Relaxed structures: Fm-3m Pd(100) on Fd-3m ZrW2(111)

10 cells of Pd(100) on 3 of ZrW2(111), with [01-1] along [10-1]; the film is strained by +1.4% and −2.4% in the plane and +0.9% along its normal. The learned potential PET-MAD placed the film on the substrate, for up to three pairs of terminations. DFT then relaxed up to 6 Å on each side of the interface, with the rest of the substrate held and the rest of the film rigid, and the same atoms of each slab alone.

The interface (Pd60W36Zr18), relaxed in r2SCAN+rVV10:
114
Lattice="5.3788 0 0 -2.6894 13.9746 0 0 0 38.4" pbc="T T F"
Zr 2.7 1.557 7.574
Zr 0.011 6.216 7.574
Zr 2.7 10.874 7.574
W 0.01 0.001 8.071
W 2.699 4.66 8.071
W 0.01 9.318 8.071
Zr 0.014 3.105 8.559
Zr 2.703 7.763 8.559
Zr 0.014 12.422 8.559
W 1.354 0.778 10.146
W 4.044 5.436 10.146
W 1.354 10.095 10.146
W 4.036 0.78 10.15
W 2.696 3.099 10.15
W 1.347 5.438 10.15
W 0.006 7.757 10.15
W -1.343 10.096 10.15
W 2.696 12.415 10.15
Zr 0.003 3.104 11.808
Zr 2.692 7.763 11.808
Zr 0.003 12.421 11.808
W 2.692 1.552 12.348
W 0.002 6.21 12.348
W 2.692 10.868 12.348
Zr 0 0 12.907
Zr 2.689 4.658 12.907
Zr 0 9.316 12.907
W 2.689 0.007 14.519
W 1.345 2.347 14.546
W 4.034 2.347 14.546
W -1.347 11.632 14.524
W 1.348 11.632 14.524
W 0 4.677 14.578
W -1.342 6.981 14.591
W 1.344 6.981 14.591
W 2.69 9.294 14.568
Zr -0.001 0.006 16.146
Zr -0.001 9.301 16.217
Zr 2.689 4.665 16.261
W 0 12.427 16.671
W 0 3.112 16.751
W 2.689 7.756 16.819
Zr 2.688 1.546 17.233
Zr 2.689 10.871 17.238
Zr -0.001 6.214 17.454
W -0.002 1.445 18.848
W 0.002 10.923 18.873
W -1.364 13.194 18.856
W 1.362 13.196 18.855
W 1.369 3.793 18.999
W 4.01 3.796 18.999
W 2.687 6.164 18.999
W -1.334 8.635 18.995
W 1.331 8.63 18.994
Pd 2.69 1.549 20.106
Pd 2.689 10.854 20.11
Pd 0 4.96 20.929
Pd -0.001 7.502 20.961
Pd 2.691 4.672 21.15
Pd 2.688 7.695 21.118
Pd -0.001 12.93 21.086
Pd 2.691 13.452 21.098
Pd 0.004 2.293 21.168
Pd -0.003 10.154 21.209
Pd 1.38 0.681 23.012
Pd 3.999 0.681 23.011
Pd -1.381 11.741 23.022
Pd 1.381 11.741 23.021
Pd 1.357 3.44 23.113
Pd 4.026 3.438 23.113
Pd 1.341 6.205 23.077
Pd 4.037 6.204 23.077
Pd -1.364 8.965 23.107
Pd 1.362 8.967 23.107
Pd 0.001 1.992 25.037
Pd 2.69 2.011 25.046
Pd 0 10.415 25.033
Pd 2.689 10.396 25.048
Pd 0 13.193 24.992
Pd 2.69 13.197 24.99
Pd 0.001 4.809 25.065
Pd 2.69 4.82 25.065
Pd -0.001 7.6 25.061
Pd 2.689 7.592 25.065
Pd 1.344 0.615 26.995
Pd 4.034 0.615 26.995
Pd 1.344 3.41 26.995
Pd 4.034 3.41 26.995
Pd 1.344 6.205 26.995
Pd 4.034 6.205 26.995
Pd -1.345 9 26.995
Pd 1.344 9 26.995
Pd -1.345 11.795 26.995
Pd 1.344 11.795 26.995
Pd -0.005 2.008 28.945
Pd 2.685 2.008 28.945
Pd -0.005 4.803 28.945
Pd 2.685 4.803 28.945
Pd -0.005 7.598 28.945
Pd 2.685 7.598 28.945
Pd -0.005 10.393 28.945
Pd 2.685 10.393 28.945
Pd -0.005 13.188 28.945
Pd 2.685 13.188 28.945
Pd 1.34 0.612 30.884
Pd 4.029 0.612 30.884
Pd 1.34 3.407 30.884
Pd 4.029 3.407 30.884
Pd 1.34 6.202 30.884
Pd 4.029 6.202 30.884
Pd -1.349 8.996 30.884
Pd 1.34 8.996 30.884
Pd -1.35 11.791 30.884
Pd 1.34 11.791 30.884

The strained slab of Fm-3m Pd(100) alone (Pd60), relaxed in r2SCAN+rVV10:
60
Lattice="5.3788 0 0 -2.6894 13.9746 0 0 0 23.04" pbc="T T F"
Pd -0.001 2.021 6.661
Pd 2.689 2.022 6.66
Pd -0.001 4.816 6.662
Pd 2.688 4.816 6.662
Pd -0.001 7.609 6.662
Pd 2.688 7.609 6.662
Pd -0.001 10.404 6.661
Pd 2.688 10.402 6.661
Pd -0.001 13.2 6.662
Pd 2.689 13.2 6.662
Pd 1.341 0.622 8.597
Pd 4.031 0.622 8.597
Pd 1.341 3.417 8.597
Pd 4.031 3.417 8.597
Pd 1.341 6.211 8.598
Pd 4.031 6.211 8.598
Pd -1.348 9.006 8.597
Pd 1.342 9.006 8.597
Pd -1.348 11.8 8.596
Pd 1.342 11.8 8.596
Pd -0.004 2.017 10.545
Pd 2.685 2.017 10.545
Pd -0.004 4.812 10.546
Pd 2.685 4.812 10.546
Pd -0.004 7.608 10.546
Pd 2.685 7.608 10.546
Pd -0.004 10.403 10.545
Pd 2.686 10.403 10.545
Pd -0.004 13.197 10.545
Pd 2.685 13.198 10.545
Pd 1.34 0.619 12.49
Pd 4.029 0.619 12.49
Pd 1.34 3.414 12.49
Pd 4.029 3.414 12.49
Pd 1.34 6.209 12.49
Pd 4.029 6.209 12.49
Pd -1.349 9.003 12.49
Pd 1.34 9.003 12.49
Pd -1.349 11.799 12.49
Pd 1.34 11.799 12.49
Pd -0.009 2.012 14.441
Pd 2.68 2.012 14.441
Pd -0.009 4.807 14.441
Pd 2.68 4.807 14.441
Pd -0.009 7.602 14.441
Pd 2.68 7.602 14.441
Pd -0.009 10.397 14.441
Pd 2.68 10.397 14.441
Pd -0.009 13.191 14.441
Pd 2.68 13.191 14.441
Pd 1.336 0.615 16.38
Pd 4.025 0.615 16.38
Pd 1.336 3.41 16.38
Pd 4.025 3.41 16.38
Pd 1.336 6.205 16.38
Pd 4.025 6.205 16.38
Pd -1.354 9 16.38
Pd 1.336 9 16.38
Pd -1.354 11.795 16.38
Pd 1.336 11.795 16.38

The interface (Pd60W36Zr18), relaxed in r2SCAN+rVV10:
114
Lattice="5.3788 0 0 -2.6894 13.9746 0 0 0 35.84" pbc="T T F"
W 1.327 0.755 6.511
W 4.061 0.757 6.514
W 2.691 3.127 6.513
W 1.371 5.415 6.514
W 4.016 5.413 6.511
W 0.002 7.785 6.513
W -1.318 10.073 6.514
W 1.327 10.071 6.511
W 2.691 12.443 6.513
Zr 0.003 3.102 7.979
Zr 2.692 7.76 7.979
Zr 0.003 12.418 7.979
W 2.693 1.551 8.615
W 0.004 6.209 8.615
W 2.693 10.867 8.615
Zr 2.691 4.655 9.139
Zr 0.002 9.313 9.139
Zr -2.688 13.971 9.139
W 1.347 2.329 10.796
W 4.037 2.329 10.795
W 0.002 4.655 10.794
W -1.343 6.987 10.796
W 1.347 6.987 10.795
W 2.692 9.313 10.794
W -1.342 11.645 10.795
W 1.347 11.646 10.796
W 0.002 13.971 10.794
Zr 0 0 12.451
Zr 2.689 4.658 12.451
Zr 0 9.316 12.451
W 0 3.101 12.998
W 2.69 7.759 12.99
W 0 12.429 13
Zr 2.69 10.881 13.547
Zr 2.689 1.545 13.555
Zr 0 6.208 13.555
W -0.002 1.545 15.202
W 1.345 3.879 15.182
W 4.031 3.878 15.183
W 2.688 6.213 15.18
W -1.341 8.537 15.172
W 1.338 8.538 15.173
W -0.001 10.855 15.172
W -1.348 13.201 15.226
W 1.344 13.201 15.225
Zr 2.687 1.54 16.834
Zr 2.686 10.886 16.806
Zr -0.002 6.221 16.918
W 2.687 4.622 17.373
W -0.002 9.219 17.415
W -0.003 0.043 17.486
Zr -0.002 3.136 17.734
Zr 2.687 7.872 17.672
Zr -0.004 12.258 17.73
Pd 1.375 1.73 19.429
Pd 3.99 1.734 19.427
Pd -1.373 10.242 19.388
Pd 1.366 10.242 19.387
Pd 1.337 4.708 19.516
Pd 4.03 4.703 19.519
Pd -1.28 7.401 19.627
Pd 1.27 7.405 19.625
Pd -1.401 13.035 19.673
Pd 1.39 13.039 19.672
Pd -0.006 3.223 21.459
Pd 2.683 3.218 21.474
Pd -0.005 8.865 21.537
Pd 2.684 8.858 21.512
Pd -0.005 11.571 21.532
Pd -0.006 0.504 21.604
Pd 2.683 0.463 21.581
Pd -0.006 5.991 21.602
Pd 2.683 6.025 21.589
Pd 2.684 11.575 21.556
Pd 1.341 1.859 23.524
Pd 4.025 1.859 23.524
Pd 1.341 4.609 23.521
Pd 4.026 4.61 23.521
Pd -1.351 7.438 23.523
Pd 1.34 7.438 23.523
Pd -1.351 10.218 23.529
Pd 1.34 10.218 23.529
Pd -1.35 13.01 23.522
Pd 1.337 13.009 23.521
Pd -0.006 0.44 25.478
Pd 2.683 0.44 25.478
Pd -0.006 3.235 25.478
Pd 2.683 3.235 25.478
Pd -0.006 6.03 25.478
Pd 2.683 6.03 25.478
Pd -0.006 8.825 25.478
Pd 2.683 8.825 25.478
Pd -0.006 11.619 25.478
Pd 2.683 11.619 25.478
Pd 1.334 1.833 27.428
Pd 4.023 1.833 27.428
Pd 1.334 4.628 27.428
Pd 4.023 4.628 27.428
Pd -1.355 7.423 27.428
Pd 1.334 7.423 27.428
Pd -1.355 10.218 27.428
Pd 1.334 10.218 27.428
Pd -1.355 13.012 27.428
Pd 1.334 13.012 27.428
Pd -0.011 0.436 29.367
Pd 2.679 0.436 29.367
Pd -0.011 3.231 29.367
Pd 2.679 3.231 29.367
Pd -0.011 6.026 29.367
Pd 2.679 6.026 29.367
Pd -0.011 8.821 29.367
Pd 2.679 8.821 29.367
Pd -0.011 11.616 29.367
Pd 2.679 11.616 29.367

The interface (Pd60W36Zr18), relaxed in r2SCAN+rVV10:
114
Lattice="5.3788 0 0 -2.6894 13.9746 0 0 0 38.4" pbc="T T F"
W 0.005 0.005 7.432
W 2.694 4.664 7.432
W 0.005 9.322 7.432
Zr 0.01 3.108 7.912
Zr 2.699 7.766 7.912
Zr 0.01 12.424 7.912
W 1.359 0.78 9.405
W 4.031 0.781 9.408
W 2.696 3.092 9.408
W 1.342 5.44 9.408
W 4.048 5.438 9.405
W 0.006 7.75 9.408
W -1.348 10.098 9.408
W 1.359 10.096 9.405
W 2.696 12.409 9.408
Zr 0.002 3.103 11.062
Zr 2.692 7.762 11.062
Zr 0.002 12.42 11.062
W 2.693 1.552 11.62
W 0.003 6.21 11.62
W 2.693 10.868 11.62
Zr 2.691 4.655 12.153
Zr 0.002 9.313 12.153
Zr -2.688 13.972 12.153
W 2.689 0 13.814
W 1.345 2.329 13.814
W 4.034 2.329 13.814
W 0 4.658 13.814
W -1.345 6.987 13.814
W 1.345 6.987 13.814
W 2.689 9.316 13.814
W -1.345 11.645 13.814
W 1.345 11.645 13.814
Zr 0.001 9.344 15.388
Zr 5.371 0.015 15.541
Zr 2.697 4.601 15.465
W 2.688 7.737 15.931
W -0.006 3.066 16.045
W -0.003 12.465 16.026
Zr 0.006 6.16 16.506
Zr 2.692 10.893 16.511
Zr 2.681 1.547 16.749
W -1.31 8.518 17.997
W 1.32 8.574 17.996
W 2.744 6.142 18.069
W 0.03 10.842 18.114
W 1.358 3.891 18.248
W 4.027 3.878 18.334
W -1.428 13.139 18.31
W 0.002 1.556 18.407
W 1.361 13.162 18.403
Zr 0.175 6.332 19.613
Zr 2.819 10.657 19.637
Pd 2.614 7.907 20.246
Pd -0.133 9.066 20.337
Pd 2.42 0.297 20.402
Pd 2.602 5.253 20.623
Pd -0.09 11.719 20.66
Pd 5.046 1.397 20.909
Zr 2.365 2.712 20.856
Pd -0.229 4.028 20.886
Pd 2.497 12.806 20.96
Pd -0.782 6.872 21.737
Pd 1.94 9.963 21.764
Pd 1.005 0.087 23.026
Pd 3.656 0.068 22.966
Pd 3.688 2.712 23.08
Pd 0.978 2.763 23.093
Pd 0.946 5.435 23.058
Pd -1.759 11.375 23.13
Pd 3.513 5.298 23.287
Pd 0.821 8.241 23.265
Pd 3.509 8.558 23.277
Pd 0.803 11.46 23.34
Pd 2.286 1.395 25.109
Pd 4.969 1.383 25.118
Pd -0.492 6.924 25.132
Pd 2.214 6.935 25.136
Pd -0.427 4.134 25.168
Pd 2.225 4.114 25.19
Pd -0.477 9.829 25.156
Pd 2.195 9.847 25.15
Pd -0.478 12.687 25.192
Pd 2.249 12.667 25.162
Pd 0.889 0.003 27.119
Pd 3.578 0.003 27.119
Pd 0.889 2.798 27.119
Pd 3.578 2.798 27.119
Pd 0.889 5.593 27.119
Pd 3.578 5.593 27.119
Pd 0.889 8.388 27.119
Pd 3.578 8.388 27.119
Pd -1.8 11.183 27.119
Pd 0.889 11.183 27.119
Pd 2.229 1.396 29.069
Pd 4.919 1.396 29.069
Pd -0.46 4.191 29.069
Pd 2.229 4.191 29.069
Pd -0.46 6.986 29.069
Pd 2.229 6.986 29.069
Pd -0.46 9.781 29.069
Pd 2.229 9.781 29.069
Pd -0.46 12.576 29.069
Pd 2.229 12.576 29.069
Pd 0.885 0 31.008
Pd 3.574 0 31.008
Pd 0.885 2.795 31.008
Pd 3.574 2.795 31.008
Pd 0.885 5.59 31.008
Pd 3.574 5.59 31.008
Pd 0.885 8.385 31.008
Pd 3.574 8.385 31.008
Pd -1.805 11.18 31.008
Pd 0.885 11.18 31.008
